Relaxed structures: Im-3m Li(110) on P4/mmm SrNb4O6(001)

6 cells of Li(110) on 3 of SrNb4O6(001), with [1-1-1] along [110]; the film is strained by +3.8% and −2.2% in the plane and −1.2% along its normal. The learned potential PET-MAD placed the film on the substrate, for up to three pairs of terminations. DFT then relaxed up to 6 Å on each side of the interface, with the rest of the substrate held and the rest of the film rigid, and the same atoms of each slab alone.

The interface (Li30Nb24O36Sr6), relaxed in r2SCAN+rVV10:
96
Lattice="4.162 4.162 0 -8.324 4.162 0 0 0 40.32" pbc="T T F"
O -2.11 2.064 7.443
O 2.052 2.064 7.443
O -2.11 6.226 7.443
Sr -8.304 4.167 7.795
Sr -4.142 4.167 7.795
Sr 0.02 4.167 7.795
O -4.165 2.083 9.384
Nb -2.079 2.08 9.384
O -0.003 2.083 9.384
O -6.236 4.158 9.383
O -2.074 4.158 9.383
O 2.088 4.158 9.383
Nb -6.241 6.242 9.384
O -4.165 6.245 9.384
Nb -2.079 6.242 9.384
O -2.091 2.074 11.335
O 2.071 2.074 11.335
O -2.091 6.236 11.335
Sr -8.318 4.167 11.56
Sr -4.156 4.166 11.56
Sr 0.007 4.166 11.56
O -4.162 2.081 13.274
O 0 2.081 13.274
O -6.243 4.162 13.274
O -2.081 4.162 13.274
O 2.081 4.162 13.274
O -4.162 6.243 13.274
Nb -2.081 2.081 13.453
Nb 2.081 2.081 13.453
Nb -2.081 6.243 13.453
Nb -4.162 2.081 15.399
Nb 0 2.081 15.399
Nb -6.243 4.162 15.399
Nb -2.081 4.162 15.399
Nb 2.081 4.162 15.399
Nb -4.162 6.243 15.399
O 0 0 15.49
O -4.162 4.162 15.49
O 0 4.162 15.49
Nb -2.077 2.076 17.531
O 0.001 2.083 17.543
Nb 2.08 2.081 17.523
O -6.241 4.163 17.537
O -2.079 4.161 17.513
O 2.078 4.16 17.539
O -4.165 6.242 17.541
Nb -2.087 6.247 17.526
O 0 6.241 17.517
O -0.001 0 19.585
Nb -4.159 2.083 19.622
O -4.166 4.164 19.609
Nb -2.084 4.157 19.611
O 0.001 4.161 19.617
Nb -0.008 2.074 19.679
Nb -6.254 4.155 19.664
Nb 2.09 4.17 19.666
Nb -4.159 6.25 19.677
Nb -2.08 2.082 21.648
Nb 2.08 2.08 21.648
Nb -2.084 6.241 21.641
O -2.082 4.162 21.726
O -0.002 6.243 21.73
O -0.006 2.188 21.797
O -6.156 4.152 21.783
O 1.988 4.171 21.791
O -4.158 6.137 21.79
Li -4.093 4.081 22.117
Li -0.068 4.24 22.08
Li -6.441 4.153 23.632
Li 0.051 2.019 23.674
Li 2.245 4.167 23.661
Li -4.214 6.322 23.651
Li -1.836 2.349 25.657
Li -4.798 3.235 25.706
Li -2.639 5.361 25.653
Li -6.176 6.114 25.702
Li 0.364 4.367 25.847
Li -4.142 8.237 25.94
Li 0.277 2.198 28.21
Li -3.191 2.892 28.21
Li -6.66 3.586 28.21
Li 2.358 4.279 28.21
Li -1.11 4.973 28.21
Li -4.579 5.667 28.21
Li -1.461 2.534 30.604
Li -4.929 3.228 30.604
Li 0.62 4.615 30.604
Li -2.848 5.309 30.604
Li -6.316 6.002 30.604
Li -4.235 8.083 30.604
Li 0.272 2.199 32.945
Li -3.197 2.893 32.945
Li -6.665 3.587 32.945
Li 2.353 4.28 32.945
Li -1.116 4.974 32.945
Li -4.584 5.668 32.945

The strained slab of Im-3m Li(110) alone (Li30), relaxed in r2SCAN+rVV10:
30
Lattice="4.162 4.162 0 -8.324 4.162 0 0 0 23.04" pbc="T T F"
Li 0.271 2.197 6.788
Li -3.197 2.891 6.788
Li -6.666 3.585 6.788
Li 2.352 4.278 6.788
Li -1.116 4.972 6.788
Li -4.585 5.666 6.788
Li -1.46 2.534 9.127
Li -4.929 3.228 9.127
Li 0.621 4.615 9.127
Li -2.848 5.309 9.127
Li -6.316 6.003 9.127
Li -4.235 8.084 9.127
Li 0.276 2.196 11.517
Li -3.192 2.889 11.517
Li -6.66 3.583 11.517
Li 2.357 4.277 11.517
Li -1.111 4.97 11.517
Li -4.579 5.664 11.517
Li -1.461 2.531 13.911
Li -4.93 3.225 13.911
Li 0.62 4.612 13.911
Li -2.849 5.306 13.911
Li -6.317 6 13.911
Li -4.236 8.081 13.911
Li 0.271 2.196 16.252
Li -3.197 2.89 16.252
Li -6.666 3.584 16.252
Li 2.352 4.277 16.252
Li -1.116 4.971 16.252
Li -4.585 5.665 16.252

The interface (Li30Nb24O36Sr6), relaxed in r2SCAN+rVV10:
96
Lattice="4.162 4.162 0 -8.324 4.162 0 0 0 40.32" pbc="T T F"
O -4.163 2.082 6.911
O -0.001 2.082 6.911
O -6.248 4.165 6.909
O -2.086 4.165 6.909
O 2.076 4.165 6.909
O -4.163 6.244 6.911
Nb -2.077 2.088 7.038
Nb 2.085 2.088 7.038
Nb -2.077 6.25 7.038
Nb -4.163 2.081 8.947
Nb -0.001 2.081 8.947
Nb -6.241 4.154 8.947
Nb -2.079 4.154 8.947
Nb 2.083 4.154 8.947
Nb -4.163 6.243 8.947
O 0.001 0.001 9.118
O -4.161 4.163 9.118
O 0.001 4.163 9.118
O -4.162 2.081 11.144
Nb -2.081 2.081 11.144
O 0 2.081 11.144
Nb 2.081 2.081 11.144
O -6.243 4.162 11.144
O -2.081 4.162 11.144
O 2.081 4.162 11.144
O -4.162 6.243 11.144
Nb -2.081 6.243 11.144
O 0 0 13.181
O -4.162 4.162 13.181
O 0 4.162 13.181
Nb -4.162 2.081 13.272
Nb 0 2.081 13.272
Nb -6.243 4.162 13.272
Nb -2.081 4.162 13.272
Nb 2.081 4.162 13.272
Nb -4.162 6.243 13.272
Nb -2.081 2.081 15.218
Nb 2.081 2.081 15.218
Nb -2.081 6.243 15.218
O -4.162 2.081 15.396
O 0 2.081 15.396
O -6.243 4.162 15.396
O -2.081 4.162 15.396
O 2.081 4.162 15.396
O -4.162 6.243 15.396
Sr -8.318 4.166 17.11
Sr -4.167 4.153 17.113
Sr -0.003 4.157 17.116
O -2.086 2.068 17.323
O -2.114 6.219 17.328
O -6.204 6.279 17.333
O -0.011 2.09 19.201
O -6.242 4.156 19.178
O 0.006 6.207 19.223
Nb -2.089 2.068 19.259
O -2.111 4.167 19.285
O 2.087 4.15 19.338
Nb -6.246 6.235 19.268
Nb -2.089 6.235 19.262
O -4.166 6.24 19.375
Sr 0.04 0.044 20.931
Sr -4.199 4.098 20.928
Sr -0.035 4.13 20.926
O 1.899 1.909 21.205
O -2.046 2.141 21.208
O -1.919 6.377 21.202
Li -2.063 2.105 23.083
Li -6.415 6.045 23.076
Li -1.928 6.411 23.073
Li 3.658 3.767 24.391
Li 0.054 4.213 24.399
Li -3.716 4.535 24.398
Li -0.19 1.845 26.135
Li -3.918 2.363 26.197
Li -2.807 7.091 26.2
Li -5.444 5.473 26.26
Li 1.82 4.059 26.545
Li -1.781 4.322 26.504
Li 1.408 1.421 28.722
Li -2.06 2.115 28.722
Li -5.528 2.809 28.722
Li 3.489 3.502 28.722
Li 0.021 4.196 28.722
Li -3.447 4.89 28.722
Li -0.329 1.757 31.116
Li -3.798 2.451 31.116
Li 1.752 3.838 31.116
Li -1.717 4.532 31.116
Li -5.185 5.225 31.116
Li -3.104 7.306 31.116
Li 1.403 1.422 33.457
Li -2.065 2.116 33.457
Li -5.534 2.81 33.457
Li 3.484 3.503 33.457
Li 0.016 4.197 33.457
Li -3.453 4.891 33.457
